Relaxed surfaces of ZnV2Be2O8 (P-3)

Miller indices refer to the conventional cell with roughly a = 4.9 Å, c = 6.9 Å. A slab's termination, or an adsorbate's site, needn't be the most stable one. Unless it was free, the lattice is the bulk crystal's, which may come from another functional.

A (01-11) slab (6 Be, 24 O, 6 V and 3 Zn atoms), relaxed in r2SCAN:
39
Lattice="4.9114 0 0 -2.4557 8.0664 0 0 0 25.2029" pbc="T T F"
O -0.83 5.646 7.366
Be 2.694 5.12 7.809
O 2.47 3.642 8.059
O 1.771 6.281 8.321
O 3.356 1.028 8.351
V 0.114 5.853 8.737
V 2.541 2.275 9.08
Zn -0.005 0.025 9.18
O 0.895 1.827 9.53
O 0.116 4.415 9.562
O -0.691 7.085 9.694
Be 0.06 2.99 10.347
O 3.393 2.608 10.567
O 1.551 7.801 10.987
Be -0.009 7.337 11.152
O 0.751 3.252 11.839
O -0.018 5.931 11.937
O 1.636 0.412 12.01
V -2.45 8.048 12.44
Zn 2.456 2.243 12.601
V -0.006 4.504 12.763
O 3.276 4.074 13.193
O 2.474 6.621 13.266
O 4.16 1.234 13.364
Be 2.465 5.215 14.051
O 0.905 4.751 14.216
O 1.519 1.877 14.636
Be -0.06 1.496 14.856
O 3.147 5.467 15.509
O 4.795 0.071 15.641
O 4.017 2.658 15.672
Zn 0.005 4.461 16.023
V 2.37 2.211 16.123
V 2.341 6.699 16.466
O 1.555 3.457 16.852
O 0.685 6.271 16.882
O 2.441 0.843 17.144
Be -0.238 7.432 17.393
O -1.626 6.906 17.837

A (0001) slab (8 Be, 32 O, 8 V and 4 Zn atoms), relaxed in r2SCAN:
52
Lattice="4.9114 0 0 0 8.5067 0 0 0 28.2678" pbc="T T F"
Zn 4.908 0.059 8.212
O 1.02 1.562 8.421
O 3.074 0.021 8.47
O 3.396 2.627 8.491
O 0.653 4.347 8.524
O 3.372 5.788 8.545
O 0.796 6.906 8.458
Be 2.491 1.466 9.036
V 0.03 2.907 9.081
Be 4.88 5.636 9.057
V 2.427 7.01 9.111
O 2.458 1.391 10.645
O 4.911 5.713 10.672
O 0.018 2.841 10.75
O 2.446 7.074 10.761
V 2.46 1.415 12.303
Be 0.003 2.839 12.334
V 4.908 5.676 12.323
Be 2.455 7.085 12.379
O 4.089 1.515 12.88
O 1.559 2.777 12.88
O 4.179 4.208 12.882
O 1.632 5.768 12.895
O 4.006 7.042 12.899
O 1.725 8.461 12.886
Zn 0 0.014 14.138
Zn 2.455 4.24 14.13
O 3.188 0.045 15.386
O 0.896 1.476 15.388
O 3.278 2.738 15.388
O 0.731 4.299 15.382
O 3.361 5.718 15.369
O 0.823 6.992 15.373
Be 2.452 1.415 15.934
Be 0.001 5.675 15.889
V 2.459 7.084 15.944
V 4.908 2.838 15.965
O 2.438 1.413 17.517
O 0.01 5.686 17.507
O 4.909 2.862 17.622
O 2.456 7.048 17.596
V 2.426 1.346 19.186
Be 4.876 2.788 19.232
V 0.028 5.75 19.157
Be 2.487 7.124 19.211
O 3.995 6.972 19.722
O 1.803 8.413 19.743
O 3.971 1.627 19.777
O 1.435 2.691 19.847
O 4.294 4.233 19.798
O 1.66 5.854 19.81
Zn 2.459 4.194 20.056
